Relaxed point defects in Hg2CdTe2S (Cmc21)

Each is one defect in a periodic cell, named by the atoms that it adds and removes. Nearby atoms may have rearranged, and its site needn't be the most stable one. Unless it was free, the lattice is the bulk crystal's, which may come from another functional.

S in place of one Cd atom (Cd7Hg16S9Te16, charge +2), relaxed in r2SCAN+rVV10:
48
Lattice="0 -7.68 7.3066 0 -7.68 -7.3066 13.3606 0 0" pbc="T T T"
Cd 6.692 -8.722 -4.002
Hg 2.063 -9.216 -3.811
Hg 11.25 -9.075 -3.806
Hg 8.877 -5.279 -3.657
Hg 4.568 -5.134 -3.731
S 0.103 -4.72 -3.527
S 13.325 -10.302 -2.887
S 6.662 -6.439 -2.896
Te 4.512 -10.089 -2.802
Te 8.845 -10.101 -2.792
Te 1.999 -6.3 -2.822
Te 11.336 -6.391 -2.741
S 0.154 -2.884 -2.726
Cd 6.694 -14.305 -0.35
Cd 0.016 -10.562 -0.37
Cd 6.655 -6.656 -0.378
Hg 2.036 -13.867 -0.055
Cd 0.031 -2.851 -0.092
Hg 11.289 -13.934 -0.009
Hg 8.765 -2.505 0.038
Hg 4.602 -10.197 0.054
Hg 8.744 -10.212 0.066
Hg 2.134 -6.266 0.071
Hg 11.162 -6.341 0.125
Hg 4.581 -2.482 0.112
Te 2.134 -9.016 0.702
Te 11.19 -1.314 0.727
Te 2.17 -1.249 0.743
Te 4.513 -12.89 0.785
Te 8.84 -12.896 0.829
S 13.34 -12.762 0.769
Te 11.229 -9.08 0.751
S 6.675 -8.897 0.813
Te 4.557 -5.174 0.838
Te 8.757 -5.182 0.837
S 6.689 -1.208 0.787
S 13.33 -5.155 0.861
Cd 6.682 -8.698 3.343
Hg 2.409 -8.955 3.447
Cd 13.342 -4.931 3.378
Hg 10.903 -8.924 3.479
Hg 4.556 -5.119 3.685
Hg 8.78 -5.119 3.67
Te 2.154 -6.369 4.439
S 6.672 -6.407 4.436
Te 8.754 -10.276 4.505
Te 11.184 -6.359 4.478
Te 4.583 -10.21 4.553

S in place of one Cd atom (Cd7Hg16S9Te16, charge +1, atomic moments summing to 0.6 μB), relaxed in r2SCAN+rVV10:
48
Lattice="0 -7.68 7.3066 0 -7.68 -7.3066 13.3606 0 0" pbc="T T T"
Cd 6.661 -8.737 -4.011
Hg 2.029 -9.205 -3.759
Hg 11.173 -9.094 -3.716
Hg 8.82 -5.349 -3.693
Hg 4.546 -5.16 -3.717
S 0.372 -4.551 -3.488
S 13.298 -10.326 -2.869
S 6.629 -6.465 -2.884
Te 11.298 -6.389 -2.917
Te 8.769 -10.201 -2.827
Te 4.49 -10.087 -2.779
Te 2.066 -6.268 -2.746
Cd 6.679 -6.634 -0.359
Cd 6.668 -14.308 -0.347
Cd 0.019 -10.597 -0.344
Hg 1.985 -13.819 -0.059
Hg 11.177 -6.347 -0.138
Hg 11.262 -13.99 0.023
Hg 8.78 -10.197 0.016
Cd 0.087 -2.811 -0.036
Hg 8.784 -2.498 0.022
Hg 4.611 -10.176 0.078
Hg 2.116 -6.274 0.144
Hg 4.57 -2.489 0.055
Te 2.134 -9.031 0.746
Te 11.243 -9.044 0.725
Te 4.493 -12.876 0.785
Te 8.809 -12.884 0.794
S 13.281 -12.782 0.813
S 6.7 -8.891 0.806
Te 8.813 -5.194 0.804
S 13.295 -5.15 0.834
Te 11.198 -1.344 0.774
Te 2.21 -1.196 0.804
S 6.689 -1.22 0.778
Te 4.563 -5.168 0.85
Cd 6.707 -8.736 3.336
Hg 10.84 -8.876 3.438
Cd 13.33 -4.949 3.351
Hg 2.321 -8.979 3.518
Hg 8.756 -5.211 3.628
Hg 4.563 -5.105 3.686
Te 2.159 -6.35 4.439
S 6.644 -6.448 4.433
Te 8.772 -10.317 4.488
Te 4.594 -10.204 4.518
Te 11.177 -6.361 4.492
S 0.359 -10.412 4.687

Te in place of one Hg atom (Cd8Hg15S8Te17, charge +2), relaxed in r2SCAN+rVV10:
48
Lattice="0 -7.68 7.3066 0 -7.68 -7.3066 13.3606 0 0" pbc="T T T"
Cd 6.716 -8.745 -3.961
Cd 13.252 -4.883 -3.958
Hg 11.248 -9.055 -3.604
Hg 2.092 -8.995 -3.623
Hg 4.575 -5.268 -3.583
Hg 8.806 -5.224 -3.614
S 0.032 -10.295 -2.864
Te 2.097 -6.314 -2.865
Te 4.515 -10.16 -2.846
Te 8.834 -10.217 -2.841
S 6.679 -6.477 -2.847
Te 11.202 -6.376 -2.779
Cd 6.759 -14.37 -0.389
Cd 13.314 -10.341 -0.343
Cd 6.663 -6.632 -0.309
Cd 13.321 -2.751 -0.272
Hg 4.859 -2.619 -0.1
Te 2.007 -14 0.035
Hg 11.019 -14.022 0.007
Hg 8.817 -10.087 -0.041
Hg 4.479 -10.034 -0.042
Hg 2.025 -6.286 -0.04
Hg 8.855 -2.5 -0.009
Hg 11.265 -6.248 0.051
Te 4.58 -12.866 0.781
S 13.117 -12.607 0.817
S 6.645 -8.932 0.761
Te 11.198 -8.945 0.845
Te 4.475 -5.208 0.843
Te 8.803 -5.169 0.814
Te 2.331 -1.426 0.773
S 6.749 -1.22 0.814
Te 8.699 -12.762 0.869
Te 2.101 -8.962 0.883
S 0.015 -5.008 0.89
Te 11.225 -1.301 0.88
Cd 6.754 -8.761 3.266
Cd 0.015 -4.929 3.435
Hg 8.846 -5.202 3.616
Hg 4.773 -5.117 3.646
Hg 2.1 -9.292 3.693
Hg 11.224 -9.039 3.654
Te 4.601 -10.225 4.415
S 6.743 -6.503 4.417
S 13.313 -10.308 4.51
Te 8.836 -10.211 4.482
Te 2.295 -6.445 4.47
Te 11.227 -6.366 4.511

Hg in place of one S atom (Cd8Hg17S7Te16, charge -2), relaxed in r2SCAN+rVV10:
48
Lattice="0 -7.68 7.3066 0 -7.68 -7.3066 13.3606 0 0" pbc="T T T"
Hg 13.271 -6.456 -5.807
Cd 6.684 -8.901 -3.954
Hg 11.186 -9.182 -3.9
Hg 2.142 -9.119 -3.949
Hg 8.76 -5.279 -3.695
Hg 4.637 -5.249 -3.683
Cd -0.001 -5.109 -3.362
S 0.015 -10.331 -3.133
Te 4.487 -10.287 -2.825
Te 8.846 -10.297 -2.772
S 6.692 -6.598 -2.838
Te 2.309 -6.524 -2.681
Te 11.061 -6.546 -2.659
Cd 0.065 -10.586 -0.601
Cd 6.661 -14.391 -0.313
Cd 6.697 -6.608 -0.316
Hg 1.817 -12.675 -0.233
Hg 11.505 -12.511 -0.233
Cd 0.009 -2.659 -0.16
Hg 8.889 -2.446 0.005
Hg 4.63 -10.273 0.054
Hg 8.787 -10.254 0.127
Hg 4.475 -2.464 0.06
Hg 2.111 -6.375 0.175
Hg 11.167 -6.372 0.194
Te 2.189 -1.018 0.615
S 13.341 -5.047 0.746
Te 11.186 -1.037 0.661
Te 4.554 -12.968 0.834
Te 8.796 -12.98 0.826
Te 2.127 -9.092 0.77
Te 11.306 -9.076 0.787
S 6.693 -8.887 0.812
Te 4.543 -5.171 0.834
S 6.692 -1.307 0.813
Te 8.785 -5.125 0.895
Cd 0.009 -5.069 3.304
Cd 6.669 -8.803 3.352
Hg 2.088 -9.19 3.589
Hg 11.235 -9.148 3.587
Hg 4.509 -5.324 3.679
Hg 8.912 -5.346 3.746
S 13.345 -10.384 4.545
Te 4.542 -10.265 4.497
Te 8.81 -10.283 4.474
Te 2.14 -6.536 4.467
S 6.691 -6.524 4.459
Te 11.279 -6.537 4.552

Hg in place of one S atom (Cd8Hg17S7Te16, charge -4), relaxed in r2SCAN+rVV10:
48
Lattice="0 -7.68 7.3066 0 -7.68 -7.3066 13.3606 0 0" pbc="T T T"
Cd 6.662 -8.834 -4.025
Hg 11.212 -9.054 -3.908
Hg 2.193 -9.039 -3.89
Hg 4.53 -5.227 -3.827
Hg 8.784 -5.248 -3.842
Cd 13.331 -4.795 -3.628
S 0.016 -10.275 -3.228
S 6.665 -6.516 -2.942
Te 4.523 -10.235 -2.803
Te 8.845 -10.181 -2.813
Te 2.183 -6.422 -2.71
Te 11.152 -6.426 -2.738
Cd 13.354 -11.19 -0.836
Cd 6.653 -6.721 -0.428
Hg 0.037 -14.372 -0.285
Cd 6.701 -14.376 -0.336
Cd 0.013 -2.601 -0.081
Hg 8.914 -2.584 0.01
Hg 4.514 -2.542 -0.018
Hg 4.49 -10.277 0.107
Hg 8.86 -10.212 0.104
Hg 2.154 -6.482 0.122
Hg 11.202 -6.438 0.092
Te 11.097 -1.046 0.641
Te 4.471 -13.034 0.676
Te 8.901 -12.978 0.665
S 13.358 -5.045 0.68
S 6.703 -1.328 0.749
Te 2.297 -1.074 0.653
Te 1.949 -9.161 0.781
Te 11.372 -9.102 0.825
S 6.657 -8.959 0.776
Te 8.739 -5.259 0.817
Te 4.596 -5.231 0.8
Hg 11.795 -12.326 1.298
Hg 1.579 -12.363 1.361
Cd 0.005 -5.023 3.195
Cd 6.694 -8.812 3.328
Hg 2.05 -8.859 3.625
Hg 4.533 -5.308 3.636
Hg 11.244 -8.829 3.652
Hg 8.878 -5.242 3.656
Te 8.858 -10.258 4.426
Te 4.49 -10.227 4.401
S 6.712 -6.519 4.42
Te 2.139 -6.252 4.636
S 13.343 -10.142 4.659
Te 11.247 -6.235 4.682

Hg in place of one S atom (Cd8Hg17S7Te16, charge +1, atomic moments summing to 0.5 μB), loosely relaxed in r2SCAN+rVV10:
48
Lattice="0 -7.68 7.3066 0 -7.68 -7.3066 13.3606 0 0" pbc="T T T"
Cd 6.677 -8.794 -3.976
Hg 2.192 -9.011 -3.742
Hg 11.176 -9.07 -3.623
Hg 4.534 -5.245 -3.591
Cd 13.163 -4.892 -3.583
Hg 8.776 -5.236 -3.531
S 0.025 -10.302 -3.025
S 6.652 -6.52 -2.871
Te 4.531 -10.231 -2.816
Te 8.804 -10.248 -2.784
Te 2.092 -6.368 -2.794
Te 11.095 -6.468 -2.625
Cd 0.122 -10.269 -0.544
Hg 2.124 -13.842 -0.37
Cd 6.648 -14.304 -0.261
Cd 6.677 -6.631 -0.347
Hg 10.8 -14.23 -0.214
Cd 0.12 -2.793 -0.167
Hg 4.67 -10.236 -0.007
Hg 8.827 -10.12 0.005
Hg 2.103 -6.422 0.046
Hg 4.588 -2.496 0.04
Hg 8.823 -2.536 0.028
Hg 11.212 -6.469 0.215
Te 2.213 -9.131 0.842
S 6.713 -8.895 0.797
Te 4.521 -5.201 0.766
S 13.347 -5.129 0.79
Te 2.218 -1.173 0.761
S 6.724 -1.245 0.803
Te 4.495 -12.885 0.876
Te 8.78 -12.803 0.935
Hg 13.243 -12.785 0.935
Te 11.314 -9.206 0.901
Te 8.81 -5.213 0.873
Te 11.252 -1.362 0.868
Cd 6.692 -8.749 3.321
Cd 0.099 -4.948 3.32
Hg 4.705 -5.182 3.577
Hg 2.17 -9.25 3.673
Hg 8.741 -5.222 3.679
Hg 11.242 -9.126 3.756
Te 2.272 -6.473 4.192
Te 11.233 -6.362 4.388
Te 4.604 -10.24 4.502
Te 8.811 -10.215 4.506
S 6.696 -6.517 4.513
S 0.013 -10.24 4.613

Hg in place of one S atom (Cd8Hg17S7Te16, charge -1, atomic moments summing to 0.6 μB), relaxed in r2SCAN+rVV10:
48
Lattice="0 -7.68 7.3066 0 -7.68 -7.3066 13.3606 0 0" pbc="T T T"
Hg 13.324 -6.579 -5.683
Cd 6.679 -8.848 -3.969
Hg 11.2 -9.233 -3.916
Hg 2.12 -9.148 -3.933
Hg 8.818 -5.268 -3.694
Hg 4.601 -5.23 -3.72
Cd 0.007 -5.1 -3.297
S 0.007 -10.333 -3.05
S 6.692 -6.533 -2.893
Te 4.499 -10.25 -2.834
Te 8.832 -10.261 -2.788
Te 11.075 -6.575 -2.669
Te 2.322 -6.538 -2.682
Cd 0.012 -10.589 -0.497
Cd 6.69 -6.578 -0.366
Cd 6.661 -14.359 -0.298
Hg 1.73 -12.797 -0.277
Hg 11.576 -12.723 -0.254
Cd 0.005 -2.657 -0.144
Hg 4.636 -10.222 0.028
Hg 8.868 -2.467 0.008
Hg 8.78 -10.196 0.089
Hg 4.501 -2.507 0.061
Hg 2.101 -6.404 0.156
Hg 11.181 -6.352 0.163
Te 2.209 -1.055 0.628
S 13.348 -5.052 0.741
Te 11.169 -1.055 0.658
Te 4.485 -12.919 0.785
Te 8.845 -12.914 0.8
Te 2.114 -9.127 0.807
Te 11.29 -9.082 0.818
S 6.688 -8.855 0.788
Te 4.535 -5.202 0.848
S 6.687 -1.282 0.802
Te 8.786 -5.143 0.892
Cd 6.675 -8.777 3.326
Cd 0.024 -5.025 3.287
Hg 2.115 -9.215 3.631
Hg 11.238 -9.183 3.636
Hg 4.545 -5.278 3.693
Hg 8.854 -5.293 3.745
Te 2.15 -6.504 4.442
Te 4.569 -10.257 4.494
Te 8.797 -10.267 4.472
S 6.688 -6.516 4.473
Te 11.258 -6.488 4.477
S 13.356 -10.368 4.561

Hg in place of one S atom (Cd8Hg17S7Te16, charge -3, atomic moments summing to 0.6 μB), relaxed in r2SCAN+rVV10:
48
Lattice="0 -7.68 7.3066 0 -7.68 -7.3066 13.3606 0 0" pbc="T T T"
Cd 6.669 -8.846 -4.055
Hg 2.114 -9.158 -3.898
Hg 11.246 -9.151 -3.904
Hg 8.764 -5.267 -3.86
Hg 4.581 -5.246 -3.844
Cd 0.031 -4.899 -3.487
S 13.355 -10.402 -3.071
Te 8.84 -10.226 -2.858
S 6.679 -6.543 -2.939
Te 4.516 -10.239 -2.845
Te 11.142 -6.491 -2.759
Te 2.253 -6.514 -2.715
Cd 13.331 -10.875 -0.561
Cd 6.705 -14.388 -0.365
Hg 0.017 -13.964 -0.395
Cd 6.669 -6.617 -0.412
Cd 0.001 -2.611 -0.072
Hg 4.572 -10.294 0.045
Hg 8.738 -10.278 0.032
Hg 8.965 -2.474 -0.013
Hg 4.41 -2.425 -0.018
Hg 2.157 -6.4 0.107
Hg 11.224 -6.404 0.053
Te 4.483 -13.026 0.649
Te 8.915 -13.003 0.638
Te 2.032 -9.121 0.732
Te 11.272 -9.107 0.749
S -0.001 -5.039 0.725
S 6.688 -1.334 0.721
Te 2.175 -0.962 0.681
Te 11.179 -0.971 0.675
S 6.657 -8.893 0.752
Te 8.795 -5.177 0.785
Te 4.575 -5.142 0.791
Hg 1.65 -12.331 1.515
Hg 11.74 -12.312 1.525
Cd 6.691 -8.827 3.307
Cd 13.358 -5.114 3.255
Hg 2.058 -8.99 3.588
Hg 11.28 -8.986 3.598
Hg 4.538 -5.292 3.627
Hg 8.851 -5.278 3.621
Te 4.501 -10.259 4.404
Te 8.858 -10.282 4.409
S 6.695 -6.537 4.394
Te 2.176 -6.379 4.571
Te 11.194 -6.382 4.6
S 13.358 -10.204 4.661

Hg in place of one Te atom (Cd8Hg17S8Te15, charge -2), relaxed in r2SCAN+rVV10:
48
Lattice="0 -7.68 7.3066 0 -7.68 -7.3066 13.3606 0 0" pbc="T T T"
Hg 1.195 -7.571 -4.585
Cd 13.19 -5.048 -4.216
Cd 6.663 -8.849 -3.916
Hg 8.644 -5.121 -3.612
Hg 11.311 -9.036 -3.515
Hg 3.907 -6.398 -3.292
Te 4.216 -9.93 -3.011
S 0.183 -10.061 -2.874
S 6.739 -6.54 -2.862
Te 8.868 -10.284 -2.841
Te 11.074 -6.289 -2.768
Hg 1.25 -6.489 -1.978
Cd 0.077 -10.304 -0.38
Cd 6.795 -6.712 -0.372
Cd 6.599 -14.226 -0.259
Hg 2.4 -14.031 -0.257
Hg 4.678 -10.327 -0.298
Cd 0.106 -2.761 -0.34
Hg 4.863 -2.535 -0.287
Hg 11.332 -13.963 -0.016
Hg 8.811 -10.168 0.01
Hg 8.903 -2.413 -0.008
Hg 11.356 -6.204 0.097
Hg 2.244 -6.237 0.538
S 0.116 -12.665 0.579
Te 2.388 -1.419 0.613
Te 8.877 -12.861 0.831
S 6.688 -8.952 0.805
Te 11.241 -8.959 0.815
Te 8.854 -5.139 0.842
S 6.778 -1.191 0.81
Te 2.297 -9.054 0.867
Te 4.749 -5.15 0.89
Te 11.319 -1.298 0.872
Te 4.547 -12.797 1.016
S 13.354 -4.917 1.027
Cd 6.528 -8.822 3.361
Hg 11.431 -9.19 3.639
Cd 13.316 -4.701 3.565
Hg 2.311 -9.149 3.708
Hg 8.781 -5.34 3.697
Hg 4.684 -4.908 3.78
Te 4.583 -10.619 4.295
Te 2.208 -6.355 4.269
S 0.138 -10.521 4.399
Te 8.881 -10.104 4.45
S 6.612 -6.509 4.481
Te 11.263 -6.443 4.46

Hg in place of one Te atom (Cd8Hg17S8Te15, charge -4), relaxed in r2SCAN+rVV10:
48
Lattice="0 -7.68 7.3066 0 -7.68 -7.3066 13.3606 0 0" pbc="T T T"
Cd 6.611 -8.76 -3.942
Hg 3.036 -4.78 -3.877
Hg 1.153 -7.899 -3.783
Cd 0.315 -5.13 -3.773
Hg 8.792 -5.316 -3.582
Hg 11.36 -9.094 -3.473
Te 4.315 -10.147 -3.03
S 6.67 -6.444 -2.921
Te 8.83 -10.177 -2.823
Te 11.252 -6.319 -2.754
S 0.025 -10.359 -2.625
Hg 3.815 -7.133 -2.317
Hg 1.3 -6.228 -1.037
Cd 6.606 -6.633 -0.4
Cd 6.693 -14.342 -0.348
Hg 4.423 -10.317 -0.221
Cd 0.142 -2.677 -0.215
Hg 2.291 -14.146 -0.125
Cd 0.147 -10.495 -0.11
Hg 4.612 -2.724 -0.098
Hg 8.814 -10.123 0.041
Hg 8.869 -2.413 0.03
Hg 11.347 -13.897 0.125
Hg 11.266 -6.175 0.116
S 6.653 -8.933 0.721
Te 4.323 -5.391 0.684
Te 8.85 -12.84 0.839
Te 2.222 -8.835 0.796
Te 8.746 -5.158 0.823
S 6.696 -1.259 0.798
Te 4.637 -12.883 0.865
S 0.141 -12.816 0.894
Te 11.254 -8.966 0.862
Te 2.361 -1.391 0.916
Te 11.269 -1.27 0.936
S 13.206 -4.864 1.047
Cd 6.759 -8.705 3.235
Hg 4.7 -5.079 3.446
Cd 13.337 -4.9 3.543
Hg 2.197 -9.139 3.595
Hg 11.327 -9.148 3.696
Hg 8.856 -5.188 3.668
Te 4.708 -10.187 4.404
S 6.745 -6.469 4.425
Te 2.226 -6.387 4.39
S 0.043 -10.36 4.533
Te 8.852 -10.217 4.475
Te 11.194 -6.444 4.577

Hg in place of one Te atom (Cd8Hg17S8Te15, charge -1, atomic moments summing to 0.6 μB), loosely relaxed in r2SCAN+rVV10:
48
Lattice="0 -7.68 7.3066 0 -7.68 -7.3066 13.3606 0 0" pbc="T T T"
Cd 12.993 -4.778 -4.12
Cd 6.785 -8.765 -3.962
Hg 2.543 -8.553 -3.91
Hg 8.598 -5.153 -3.664
Hg 11.434 -9.104 -3.592
Hg 3.836 -6.091 -3.192
Te 8.945 -10.236 -2.857
S 0.271 -10.15 -2.851
S 6.626 -6.486 -2.869
Te 4.606 -10.22 -2.847
Te 11.034 -6.333 -2.822
Hg 0.919 -6.766 -2.311
Cd 6.744 -6.671 -0.367
Cd 6.604 -14.2 -0.307
Cd 0.124 -10.41 -0.331
Cd 13.309 -2.763 -0.33
Hg 4.665 -2.352 -0.238
Hg 2.389 -13.921 -0.123
Hg 2.323 -5.99 -0.084
Hg 11.276 -13.932 -0.014
Hg 4.542 -10.249 -0.025
Hg 8.784 -10.094 -0.016
Hg 8.809 -2.445 -0.01
Hg 11.332 -6.238 0.079
Te 2.196 -1.303 0.642
S 0.105 -12.738 0.75
Te 8.841 -12.795 0.795
Te 11.266 -8.99 0.782
S 6.667 -8.906 0.823
Te 2.23 -8.85 0.78
Te 8.844 -5.152 0.819
Te 4.746 -5.035 0.844
S 6.717 -1.154 0.788
S 0.006 -4.957 0.916
Te 11.226 -1.266 0.854
Te 4.599 -12.805 1.072
Cd 6.57 -8.883 3.381
Cd 13.328 -4.739 3.432
Hg 2.379 -9.12 3.607
Hg 11.368 -9.034 3.628
Hg 8.71 -5.283 3.666
Hg 4.524 -5.232 3.654
Te 4.571 -10.626 4.358
S 0.121 -10.339 4.43
Te 2.103 -6.403 4.396
Te 8.9 -10.145 4.458
S 6.615 -6.563 4.454
Te 11.22 -6.339 4.462

Hg in place of one Te atom (Cd8Hg17S8Te15, charge -3, atomic moments summing to 0.6 μB), relaxed in r2SCAN+rVV10:
48
Lattice="0 -7.68 7.3066 0 -7.68 -7.3066 13.3606 0 0" pbc="T T T"
Cd 6.635 -8.714 -3.891
Cd 0.227 -5.036 -3.925
Hg 2.959 -4.839 -3.857
Hg 1.279 -7.897 -3.692
Hg 8.826 -5.298 -3.628
Hg 11.299 -9.119 -3.529
Te 4.279 -10.012 -2.976
S 6.727 -6.408 -2.867
S 0.028 -10.365 -2.778
Te 8.809 -10.211 -2.813
Te 11.286 -6.331 -2.822
Hg 3.901 -6.963 -2.08
Hg 1.107 -6.903 -0.992
Cd 6.679 -14.312 -0.313
Cd 0.129 -10.509 -0.252
Cd 6.66 -6.567 -0.334
Hg 4.534 -10.289 -0.199
Cd 0.108 -2.677 -0.214
Hg 2.281 -14.038 -0.137
Hg 11.308 -13.967 0.013
Hg 4.598 -2.648 0.042
Hg 8.8 -2.418 -0.032
Hg 8.811 -10.099 0.051
Hg 11.272 -6.194 0.064
S 0.075 -12.816 0.798
Te 8.87 -12.834 0.805
Te 11.277 -8.977 0.819
S 6.661 -8.893 0.762
Te 4.332 -5.338 0.756
Te 8.815 -5.131 0.85
S 0.06 -5.004 0.801
S 6.691 -1.227 0.841
Te 4.627 -12.853 0.92
Te 2.225 -9.007 0.907
Te 11.221 -1.308 0.89
Te 2.26 -1.278 0.993
Cd 6.658 -8.733 3.292
Cd 0.08 -4.901 3.332
Hg 4.732 -4.95 3.503
Hg 2.205 -9.107 3.746
Hg 11.32 -9.108 3.671
Hg 8.834 -5.248 3.707
Te 8.85 -10.199 4.436
Te 2.27 -6.346 4.386
S 0.025 -10.353 4.536
Te 4.657 -10.27 4.511
S 6.701 -6.47 4.454
Te 11.274 -6.388 4.472

Cd in place of one S atom (Cd9Hg16S7Te16, charge +4), relaxed in r2SCAN+rVV10:
48
Lattice="0 -7.68 7.3066 0 -7.68 -7.3066 13.3606 0 0" pbc="T T T"
Cd 0.066 -7.857 -4.73
Cd 6.704 -8.602 -4.042
Hg 2.447 -9.416 -3.551
Hg 4.613 -5.132 -3.624
Hg 8.682 -5.098 -3.586
Hg 10.942 -9.226 -3.545
Cd 13.342 -4.854 -3.237
S 0.002 -10.219 -3.035
Te 2.189 -6.505 -2.936
Te 11.1 -6.429 -2.868
Te 4.817 -10.358 -2.841
Te 8.624 -10.325 -2.848
S 6.655 -6.425 -2.823
Cd 0 -9.81 -0.585
Cd 0.011 -2.71 -0.377
Hg 2.647 -14.201 -0.297
Cd 6.653 -14.114 -0.349
Hg 10.684 -14.144 -0.264
Cd 6.678 -6.55 -0.301
Hg 4.653 -10.028 -0.064
Hg 8.712 -10.039 -0.068
Hg 2.061 -6.318 -0.018
Hg 11.234 -6.319 0.026
Hg 4.788 -2.49 -0.003
Hg 8.63 -2.487 -0.02
Te 4.47 -5.127 0.729
S 13.339 -5.008 0.692
Te 2.213 -8.994 0.795
Te 11.151 -9.008 0.812
S 6.683 -8.803 0.831
Te 8.849 -5.108 0.778
Te 2.174 -1.337 0.827
S 6.702 -1.043 0.766
Te 4.549 -12.687 0.877
Te 8.743 -12.686 0.905
Te 11.264 -1.26 0.85
Cd 13.355 -4.86 3.208
Cd 6.676 -8.796 3.355
Hg 4.629 -5.364 3.498
Hg 2.172 -8.995 3.614
Hg 11.235 -8.99 3.626
Hg 8.749 -5.344 3.559
Te 2.132 -6.296 4.342
S 0.019 -10.137 4.428
S 6.68 -6.511 4.444
Te 11.242 -6.296 4.376
Te 4.5 -10.169 4.512
Te 8.88 -10.132 4.508

Cd in place of one S atom (Cd9Hg16S7Te16, charge -2), relaxed in r2SCAN+rVV10:
48
Lattice="0 -7.68 7.3066 0 -7.68 -7.3066 13.3606 0 0" pbc="T T T"
Cd 13.277 -6.711 -6.022
Hg 2.151 -9.06 -3.902
Cd 6.678 -8.887 -3.925
Hg 11.176 -9.153 -3.845
Cd 13.343 -5.085 -3.817
Hg 4.65 -5.264 -3.652
Hg 8.789 -5.32 -3.677
S 0.019 -10.323 -3.14
Te 4.485 -10.287 -2.821
S 6.701 -6.588 -2.799
Te 8.839 -10.279 -2.743
Te 2.245 -6.452 -2.724
Te 11.135 -6.502 -2.684
Cd 0.084 -10.507 -0.617
Cd 6.642 -14.353 -0.325
Cd 6.696 -6.594 -0.268
Cd 0.008 -2.764 -0.213
Hg 1.76 -12.668 -0.136
Hg 8.818 -2.445 -0.056
Hg 11.571 -12.453 -0.048
Hg 4.532 -2.463 0.018
Hg 4.652 -10.29 0.055
Hg 2.081 -6.396 0.108
Hg 11.128 -6.383 0.149
Hg 8.792 -10.271 0.163
Te 2.157 -1.084 0.622
Te 11.211 -1.12 0.682
Te 8.799 -12.995 0.838
Te 2.154 -9.1 0.79
Te 11.3 -9.069 0.822
S 6.701 -8.889 0.829
Te 4.507 -5.166 0.825
S 13.322 -5.104 0.778
S 6.691 -1.267 0.834
Te 4.534 -12.968 0.858
Te 8.786 -5.096 0.929
Cd 0.012 -5.078 3.327
Cd 6.675 -8.799 3.375
Hg 2.031 -9.15 3.624
Hg 11.285 -9.064 3.639
Hg 4.505 -5.325 3.662
Hg 8.941 -5.323 3.781
Te 8.837 -10.285 4.444
S 13.339 -10.46 4.499
Te 4.522 -10.255 4.476
Te 2.151 -6.516 4.521
S 6.698 -6.507 4.452
Te 11.292 -6.488 4.659

Cd in place of one S atom (Cd9Hg16S7Te16, charge -4), relaxed in r2SCAN+rVV10:
48
Lattice="0 -7.68 7.3066 0 -7.68 -7.3066 13.3606 0 0" pbc="T T T"
Cd 6.646 -8.83 -3.99
Hg 2.173 -9.035 -3.857
Hg 11.172 -8.951 -3.914
Hg 8.793 -5.223 -3.854
Cd 0.125 -4.743 -3.782
Hg 4.527 -5.247 -3.734
S 13.321 -10.25 -3.267
S 6.693 -6.507 -2.921
Te 4.506 -10.234 -2.776
Te 8.847 -10.172 -2.813
Te 11.231 -6.318 -2.809
Te 2.198 -6.441 -2.649
Cd 0.1 -11.172 -0.902
Cd 6.674 -6.708 -0.404
Cd 6.652 -14.377 -0.326
Hg 13.357 -14.435 -0.29
Cd 13.358 -2.623 -0.077
Hg 11.258 -6.476 0.01
Hg 8.867 -2.608 0.022
Hg 4.514 -2.54 0
Hg 4.471 -10.239 0.13
Hg 8.837 -10.232 0.108
Hg 2.182 -6.525 0.189
Te 11.066 -1.073 0.624
Te 8.865 -12.995 0.654
S 0.017 -5.061 0.685
Te 2.287 -1.096 0.683
Te 4.44 -12.999 0.756
Te 11.362 -9.128 0.793
S 6.651 -8.957 0.787
Te 8.798 -5.293 0.809
Te 4.613 -5.228 0.821
S 6.686 -1.32 0.78
Te 1.922 -9.211 0.862
Cd 1.589 -12.468 1.164
Hg 11.81 -12.303 1.2
Cd 13.334 -5.016 3.194
Cd 6.686 -8.809 3.339
Hg 11.254 -8.838 3.625
Hg 8.865 -5.226 3.646
Hg 2.044 -8.843 3.699
Hg 4.529 -5.308 3.652
Te 4.492 -10.224 4.426
Te 8.856 -10.241 4.428
S 6.704 -6.516 4.432
S 13.33 -10.148 4.665
Te 2.125 -6.224 4.652
Te 11.227 -6.248 4.669

Cd in place of one S atom (Cd9Hg16S7Te16, charge +1, atomic moments summing to 0.5 μB), loosely relaxed in r2SCAN+rVV10:
48
Lattice="0 -7.68 7.3066 0 -7.68 -7.3066 13.3606 0 0" pbc="T T T"
Cd 6.678 -8.766 -3.992
Hg 2.172 -8.976 -3.795
Hg 11.193 -9.046 -3.643
Hg 4.536 -5.22 -3.638
Cd 13.177 -4.87 -3.608
Hg 8.785 -5.217 -3.549
S 0.03 -10.277 -3.021
S 6.652 -6.486 -2.879
Te 4.518 -10.178 -2.833
Te 8.811 -10.212 -2.807
Te 2.104 -6.343 -2.8
Te 11.098 -6.452 -2.621
Cd 0.166 -10.269 -0.538
Cd 6.632 -14.306 -0.296
Hg 1.981 -13.681 -0.332
Cd 6.662 -6.588 -0.349
Hg 10.835 -14.15 -0.207
Cd 0.135 -2.762 -0.163
Hg 4.709 -10.233 -0.017
Hg 8.856 -10.089 -0.004
Hg 2.09 -6.385 0.037
Hg 8.834 -2.5 0
Hg 4.566 -2.449 0.019
Hg 11.208 -6.438 0.214
Te 2.21 -1.105 0.727
Te 4.488 -12.88 0.829
Te 2.249 -9.091 0.84
S 6.733 -8.86 0.778
Te 4.502 -5.154 0.767
S 13.34 -5.097 0.786
Te 11.258 -1.317 0.847
S 6.726 -1.235 0.79
Te 8.744 -12.777 0.905
Cd 13.14 -12.796 0.946
Te 11.346 -9.169 0.891
Te 8.811 -5.174 0.864
Cd 6.696 -8.713 3.302
Cd 0.123 -4.923 3.318
Hg 4.686 -5.13 3.582
Hg 2.164 -9.218 3.684
Hg 8.751 -5.188 3.677
Hg 11.262 -9.079 3.759
Te 2.276 -6.446 4.223
Te 11.248 -6.324 4.383
Te 4.62 -10.219 4.481
Te 8.825 -10.181 4.478
S 6.693 -6.477 4.484
S 0.017 -10.219 4.623
